Relaxed structures: P21 HfZrO4(001) [ferroelectric hafnia (100)] on P42/mnm MnF2(100)

2 cells of HfZrO4(001) on 3 of MnF2(100), with [100] along [010]; the film is strained by −2.5% and −4.0% in the plane and +2.8% along its normal. The learned potential PET-MAD placed the film on the substrate, for up to three pairs of terminations. DFT then relaxed up to 6 Å on each side of the interface, with the rest of the substrate held and the rest of the film rigid, and the same atoms of each slab alone.

The interface (48 F, 16 Hf, 24 Mn, 64 O and 16 Zr atoms), relaxed in r2SCAN+rVV10:
168
Lattice="0 4.8354 0 -9.869 0 0 0 0 56" pbc="T T F"
F -6.579 1.47 7.395
F -3.29 1.47 7.395
F 0 1.47 7.395
Mn -8.224 2.418 8.343
Mn -4.935 2.418 8.343
Mn -1.645 2.418 8.343
F -6.579 3.366 9.291
F -3.29 3.366 9.291
F 0 3.366 9.291
F -8.224 0.948 9.812
F -4.935 0.948 9.812
F -1.645 0.948 9.812
Mn -6.579 0 10.76
Mn -3.29 0 10.76
Mn 0 0 10.76
F -8.224 3.887 11.708
F -4.935 3.887 11.708
F -1.645 3.887 11.708
F -6.579 1.47 12.23
F -3.29 1.47 12.23
F 0 1.47 12.23
Mn -8.224 2.418 13.178
Mn -4.935 2.418 13.178
Mn -1.645 2.418 13.178
F -6.579 3.366 14.126
F -3.29 3.366 14.126
F 0 3.366 14.126
F -8.224 0.948 14.648
F -4.935 0.948 14.648
F -1.645 0.948 14.648
Mn -6.579 0 15.596
Mn -3.29 0 15.596
Mn 0 0 15.596
F -8.224 3.887 16.544
F -4.935 3.887 16.544
F -1.645 3.887 16.544
F -6.579 1.47 17.066
F -3.29 1.47 17.066
F 0 1.47 17.066
Mn -8.224 2.418 18.014
Mn -4.935 2.418 18.014
Mn -1.645 2.418 18.014
F -6.579 3.366 18.962
F -3.29 3.366 18.962
F 0 3.366 18.962
F -8.224 0.948 19.483
F -4.935 0.948 19.483
F -1.645 0.948 19.483
Mn -6.579 0 20.431
Mn -3.29 0 20.431
Mn 0 0 20.431
F -8.276 3.79 21.289
F -4.924 3.82 21.252
F -1.62 3.813 21.333
F -6.575 1.373 21.983
F -3.283 1.389 22.045
F -0.066 1.411 21.977
Mn -8.287 2.344 22.814
Mn -4.906 2.546 22.837
Mn -1.631 2.442 22.943
F -6.705 3.544 23.373
F -3.207 3.625 23.548
F -9.848 3.401 23.912
F -8.302 0.932 24.41
F -5.108 1.258 24.405
F -1.539 1.07 24.615
Mn -6.615 4.76 24.952
Mn -3.443 0.232 25.141
F -4.992 3.741 25.385
Mn -9.85 4.68 25.557
F -7.931 3.556 26.084
F -2.071 3.83 26.101
O -3.698 0.598 27.271
O -8.921 0.664 27.265
O -5.965 3 27.725
O -0.56 3.293 27.848
Zr -7.625 4.08 28.175
Zr -2.436 4.116 28.215
Zr -4.926 1.597 28.58
Zr -9.866 1.649 28.737
O -3.155 2.558 29.139
O -8.151 2.573 29.3
O -6.33 0.302 29.403
O -1.356 0.293 29.623
O -8.718 0.256 30.003
O -3.811 0.251 29.979
O -5.592 2.476 30.494
O -0.757 2.524 30.564
Hf -7.409 1.538 30.982
Hf -2.541 1.53 30.999
Hf -4.945 4.127 31.366
Hf -0.021 4.157 31.389
O -8.068 3.194 31.89
O -3.153 3.212 31.882
O -6.215 0.618 32.387
O -1.301 0.637 32.41
O -8.68 0.65 32.642
O -3.752 0.651 32.636
O -5.563 3.227 33.204
O -0.629 3.227 33.204
Zr -7.448 4.14 33.708
Zr -2.513 4.14 33.708
Zr -4.979 1.525 34.081
Zr -0.044 1.525 34.081
O -8.012 2.421 34.574
O -3.078 2.421 34.574
O -6.214 0.177 35.18
O -1.279 0.177 35.18
O -8.682 0.181 35.33
O -3.748 0.181 35.33
O -5.571 2.448 35.914
O -0.637 2.448 35.914
Hf -7.432 1.524 36.402
Hf -2.498 1.524 36.402
Hf -4.968 4.151 36.777
Hf -0.034 4.151 36.777
O -8.045 3.218 37.265
O -3.11 3.218 37.265
O -6.222 0.645 37.851
O -1.287 0.645 37.851
O -8.69 0.648 37.999
O -3.755 0.648 37.999
O -5.563 3.228 38.596
O -0.629 3.228 38.596
Zr -7.448 4.141 39.1
Zr -2.513 4.141 39.1
Zr -4.979 1.526 39.473
Zr -0.044 1.526 39.473
O -8.012 2.422 39.966
O -3.078 2.422 39.966
O -6.214 0.178 40.572
O -1.279 0.178 40.572
O -8.682 0.182 40.722
O -3.748 0.182 40.722
O -5.571 2.449 41.306
O -0.637 2.449 41.306
Hf -7.432 1.525 41.794
Hf -2.498 1.525 41.794
Hf -4.968 4.152 42.169
Hf -0.034 4.152 42.169
O -8.045 3.219 42.657
O -3.11 3.219 42.657
O -6.209 0.649 43.208
O -1.275 0.649 43.208
O -8.678 0.636 43.456
O -3.744 0.636 43.456
O -5.607 3.214 43.968
O -0.673 3.214 43.968
Zr -7.426 4.135 44.514
Zr -2.491 4.135 44.514
Zr -4.971 1.553 44.862
Zr -0.036 1.553 44.862
O -8.153 2.524 45.443
O -3.219 2.524 45.443
O -6.214 0.263 45.85
O -1.279 0.263 45.85
O -8.679 0.267 46.339
O -3.744 0.267 46.339
O -5.784 2.587 46.643
O -0.85 2.587 46.643
Hf -7.365 1.559 47.302
Hf -2.43 1.559 47.302
Hf -4.956 4.082 47.555
Hf -0.021 4.082 47.555
O -8.492 2.854 48.302
O -3.558 2.854 48.302
O -6.255 0.388 48.498
O -1.321 0.388 48.498

The strained slab of P21 HfZrO4(001) [ferroelectric hafnia (100)] alone (16 Hf, 64 O and 16 Zr atoms), relaxed in r2SCAN+rVV10:
96
Lattice="0 4.8354 0 -9.869 0 0 0 0 34.56" pbc="T T F"
O -8.828 0.474 6.72
O -3.893 0.474 6.72
O -6.113 2.964 6.915
O -1.178 2.963 6.915
Zr -7.541 4.167 7.679
Zr -2.607 4.167 7.679
Zr -5.014 1.647 7.915
Zr -0.08 1.646 7.915
O -8.348 2.65 8.595
O -3.413 2.65 8.595
O -6.326 0.363 8.913
O -1.392 0.363 8.913
O -8.789 0.333 9.387
O -3.855 0.333 9.387
O -5.814 2.636 9.789
O -0.879 2.635 9.789
Hf -7.543 1.634 10.353
Hf -2.608 1.634 10.353
Hf -5.061 4.221 10.717
Hf -0.127 4.221 10.717
O -8.209 3.272 11.251
O -3.274 3.272 11.251
O -6.328 0.715 11.739
O -1.393 0.715 11.739
O -8.791 0.73 12.002
O -3.857 0.73 12.002
O -5.675 3.311 12.553
O -0.741 3.311 12.553
Zr -7.559 4.224 13.057
Zr -2.625 4.224 13.057
Zr -5.091 1.609 13.43
Zr -0.156 1.609 13.43
O -8.124 2.505 13.923
O -3.189 2.505 13.923
O -6.326 0.261 14.529
O -1.391 0.261 14.529
O -8.794 0.265 14.679
O -3.859 0.265 14.679
O -5.683 2.532 15.263
O -0.749 2.532 15.263
Hf -7.544 1.607 15.751
Hf -2.609 1.607 15.751
Hf -5.08 4.234 16.127
Hf -0.146 4.234 16.127
O -8.157 3.301 16.614
O -3.222 3.301 16.614
O -6.334 0.729 17.2
O -1.399 0.729 17.2
O -8.801 0.732 17.348
O -3.867 0.732 17.348
O -5.675 3.312 17.945
O -0.741 3.312 17.945
Zr -7.559 4.225 18.449
Zr -2.625 4.225 18.449
Zr -5.091 1.61 18.822
Zr -0.156 1.61 18.822
O -8.124 2.506 19.315
O -3.189 2.506 19.315
O -6.326 0.262 19.921
O -1.391 0.262 19.921
O -8.794 0.266 20.071
O -3.859 0.266 20.071
O -5.683 2.533 20.655
O -0.749 2.533 20.655
Hf -7.544 1.609 21.143
Hf -2.609 1.609 21.143
Hf -5.08 4.235 21.519
Hf -0.146 4.235 21.519
O -8.157 3.303 22.006
O -3.222 3.303 22.006
O -6.321 0.732 22.557
O -1.387 0.732 22.557
O -8.79 0.72 22.805
O -3.856 0.72 22.805
O -5.719 3.298 23.318
O -0.785 3.298 23.318
Zr -7.538 4.219 23.864
Zr -2.603 4.219 23.864
Zr -5.083 1.636 24.211
Zr -0.148 1.636 24.211
O -8.265 2.607 24.792
O -3.33 2.607 24.792
O -6.326 0.347 25.199
O -1.391 0.347 25.199
O -8.791 0.35 25.688
O -3.856 0.35 25.688
O -5.896 2.671 25.992
O -0.961 2.671 25.992
Hf -7.477 1.643 26.651
Hf -2.542 1.643 26.651
Hf -5.068 4.165 26.904
Hf -0.133 4.165 26.904
O -8.604 2.938 27.651
O -3.67 2.938 27.651
O -6.367 0.472 27.847
O -1.433 0.472 27.847

The interface (48 F, 16 Hf, 24 Mn, 64 O and 16 Zr atoms), relaxed in r2SCAN+rVV10:
168
Lattice="0 4.8354 0 -9.869 0 0 0 0 56" pbc="T T F"
F -6.579 1.47 7.383
F -3.29 1.47 7.383
F 0 1.47 7.383
Mn -8.224 2.418 8.331
Mn -4.935 2.418 8.331
Mn -1.645 2.418 8.331
F -6.579 3.366 9.28
F -3.29 3.366 9.28
F 0 3.366 9.28
F -8.224 0.948 9.801
F -4.935 0.948 9.801
F -1.645 0.948 9.801
Mn -6.579 0 10.749
Mn -3.29 0 10.749
Mn 0 0 10.749
F -8.224 3.887 11.697
F -4.935 3.887 11.697
F -1.645 3.887 11.697
F -6.579 1.47 12.219
F -3.29 1.47 12.219
F 0 1.47 12.219
Mn -8.224 2.418 13.167
Mn -4.935 2.418 13.167
Mn -1.645 2.418 13.167
F -6.579 3.366 14.115
F -3.29 3.366 14.115
F 0 3.366 14.115
F -8.224 0.948 14.636
F -4.935 0.948 14.636
F -1.645 0.948 14.636
Mn -6.579 0 15.585
Mn -3.29 0 15.585
Mn 0 0 15.585
F -8.224 3.887 16.533
F -4.935 3.887 16.533
F -1.645 3.887 16.533
F -6.579 1.47 17.054
F -3.29 1.47 17.054
F 0 1.47 17.054
Mn -8.224 2.418 18.002
Mn -4.935 2.418 18.002
Mn -1.645 2.418 18.002
F -6.579 3.366 18.95
F -3.29 3.366 18.95
F 0 3.366 18.95
F -8.224 0.948 19.472
F -4.935 0.948 19.472
F -1.645 0.948 19.472
Mn -6.579 0 20.42
Mn -3.29 0 20.42
Mn 0 0 20.42
F -8.214 3.82 21.236
F -4.909 3.815 21.318
F -1.696 3.793 21.278
F -9.857 1.369 21.979
F -6.574 1.396 22.029
F -3.347 1.412 21.965
Mn -1.698 2.345 22.805
Mn -8.189 2.552 22.827
Mn -4.917 2.451 22.928
F -0.119 3.552 23.364
F -6.494 3.628 23.551
F -3.252 3.408 23.89
F -1.712 0.94 24.418
F -8.391 1.27 24.395
F -4.828 1.096 24.579
Mn -0.025 4.768 24.941
Mn -6.727 0.258 25.138
F -8.27 3.754 25.38
Mn -3.261 4.682 25.528
F -1.302 3.523 26.08
F -5.313 3.902 26.075
O -6.995 0.546 27.286
O -2.363 0.521 27.293
O -9.242 2.889 27.711
O -3.968 3.084 27.808
Hf -5.715 4.048 28.181
Hf -0.977 4.003 28.154
Hf -8.181 1.533 28.596
Hf -3.257 1.555 28.74
O -6.479 2.545 29.144
O -1.577 2.534 29.268
O -9.599 0.234 29.366
O -4.641 0.222 29.556
O -7.091 0.212 29.983
O -2.12 0.195 30.006
O -8.856 2.393 30.497
O -3.995 2.422 30.564
Zr -5.826 1.488 31.001
Zr -0.832 1.489 30.988
Zr -8.24 4.072 31.363
Zr -3.314 4.092 31.387
O -6.408 3.181 31.886
O -1.456 3.16 31.893
O -9.5 0.573 32.419
O -4.582 0.586 32.434
O -7.036 0.599 32.657
O -2.097 0.594 32.663
O -8.863 3.166 33.219
O -3.929 3.166 33.219
Hf -5.789 4.091 33.707
Hf -0.855 4.091 33.707
Hf -8.26 1.464 34.082
Hf -3.326 1.464 34.082
O -6.402 2.397 34.57
O -1.468 2.397 34.57
O -9.514 0.134 35.156
O -4.579 0.134 35.156
O -7.047 0.131 35.304
O -2.112 0.131 35.304
O -8.855 2.386 35.901
O -3.921 2.386 35.901
Zr -5.805 1.473 36.405
Zr -0.87 1.473 36.405
Zr -8.271 4.088 36.777
Zr -3.336 4.088 36.777
O -6.369 3.192 37.271
O -1.435 3.192 37.271
O -9.506 0.601 37.877
O -4.571 0.601 37.877
O -7.039 0.597 38.027
O -2.105 0.597 38.027
O -8.863 3.165 38.611
O -3.929 3.165 38.611
Hf -5.789 4.09 39.099
Hf -0.855 4.09 39.099
Hf -8.26 1.463 39.474
Hf -3.326 1.463 39.474
O -6.402 2.396 39.962
O -1.468 2.396 39.962
O -9.514 0.133 40.548
O -4.579 0.133 40.548
O -7.047 0.13 40.696
O -2.112 0.13 40.696
O -8.855 2.385 41.293
O -3.921 2.385 41.293
Zr -5.805 1.472 41.797
Zr -0.87 1.472 41.797
Zr -8.271 4.087 42.169
Zr -3.336 4.087 42.169
O -6.369 3.191 42.663
O -1.435 3.191 42.663
O -9.496 0.599 43.226
O -4.561 0.599 43.226
O -7.033 0.584 43.486
O -2.098 0.584 43.486
O -8.913 3.141 43.975
O -3.979 3.141 43.975
Hf -5.764 4.093 44.509
Hf -0.83 4.093 44.509
Hf -8.245 1.5 44.871
Hf -3.311 1.5 44.871
O -6.521 2.507 45.442
O -1.587 2.507 45.442
O -9.491 0.202 45.84
O -4.556 0.202 45.84
O -7.023 0.229 46.305
O -2.088 0.229 46.305
O -9.047 2.515 46.636
O -4.113 2.515 46.636
Zr -5.72 1.518 47.308
Zr -0.785 1.518 47.308
Zr -8.244 4.042 47.541
Zr -3.309 4.042 47.541
O -6.831 2.826 48.318
O -1.896 2.826 48.318
O -9.532 0.343 48.512
O -4.598 0.343 48.512

The strained slab of P21 HfZrO4(001) [ferroelectric hafnia (100)] alone (16 Hf, 64 O and 16 Zr atoms), relaxed in r2SCAN+rVV10:
96
Lattice="0 4.8354 0 -9.869 0 0 0 0 34.56" pbc="T T F"
O -7.173 0.462 6.717
O -2.238 0.463 6.717
O -9.402 2.929 6.925
O -4.468 2.929 6.925
Hf -5.881 4.149 7.654
Hf -0.946 4.149 7.654
Hf -8.281 1.626 7.909
Hf -3.346 1.626 7.909
O -6.705 2.663 8.572
O -1.771 2.663 8.572
O -9.604 0.335 8.865
O -4.669 0.335 8.865
O -7.131 0.332 9.363
O -2.196 0.332 9.363
O -9.055 2.583 9.781
O -4.12 2.583 9.781
Zr -5.888 1.624 10.346
Zr -0.953 1.624 10.346
Zr -8.343 4.203 10.701
Zr -3.408 4.203 10.701
O -6.514 3.288 11.239
O -1.58 3.289 11.239
O -9.596 0.707 11.756
O -4.661 0.707 11.756
O -7.126 0.721 12.005
O -2.191 0.721 12.005
O -8.959 3.291 12.555
O -4.024 3.291 12.555
Hf -5.885 4.215 13.042
Hf -0.951 4.215 13.042
Hf -8.356 1.588 13.418
Hf -3.422 1.588 13.418
O -6.498 2.521 13.905
O -1.563 2.521 13.905
O -9.61 0.258 14.492
O -4.675 0.258 14.492
O -7.143 0.255 14.64
O -2.208 0.255 14.64
O -8.951 2.51 15.237
O -4.016 2.51 15.237
Zr -5.901 1.597 15.74
Zr -0.966 1.597 15.74
Zr -8.367 4.213 16.113
Zr -3.432 4.213 16.113
O -6.465 3.316 16.607
O -1.531 3.316 16.607
O -9.601 0.725 17.212
O -4.667 0.725 17.212
O -7.135 0.721 17.363
O -2.201 0.721 17.363
O -8.959 3.289 17.946
O -4.024 3.289 17.946
Hf -5.885 4.214 18.434
Hf -0.951 4.214 18.434
Hf -8.356 1.587 18.81
Hf -3.422 1.587 18.81
O -6.498 2.52 19.297
O -1.563 2.52 19.297
O -9.61 0.257 19.883
O -4.675 0.257 19.883
O -7.143 0.254 20.032
O -2.208 0.254 20.032
O -8.951 2.509 20.629
O -4.016 2.509 20.629
Zr -5.901 1.596 21.132
Zr -0.966 1.596 21.132
Zr -8.367 4.212 21.505
Zr -3.432 4.212 21.505
O -6.465 3.315 21.999
O -1.531 3.315 21.999
O -9.592 0.723 22.561
O -4.657 0.723 22.561
O -7.129 0.708 22.821
O -2.194 0.708 22.821
O -9.009 3.265 23.311
O -4.074 3.265 23.311
Hf -5.86 4.217 23.845
Hf -0.926 4.217 23.845
Hf -8.341 1.625 24.207
Hf -3.407 1.625 24.207
O -6.617 2.632 24.777
O -1.683 2.632 24.777
O -9.586 0.327 25.176
O -4.652 0.327 25.176
O -7.119 0.353 25.64
O -2.184 0.353 25.64
O -9.143 2.639 25.972
O -4.209 2.639 25.972
Zr -5.816 1.642 26.643
Zr -0.881 1.642 26.643
Zr -8.34 4.166 26.877
Zr -3.405 4.166 26.877
O -6.927 2.95 27.653
O -1.992 2.95 27.653
O -9.628 0.467 27.847
O -4.693 0.467 27.847
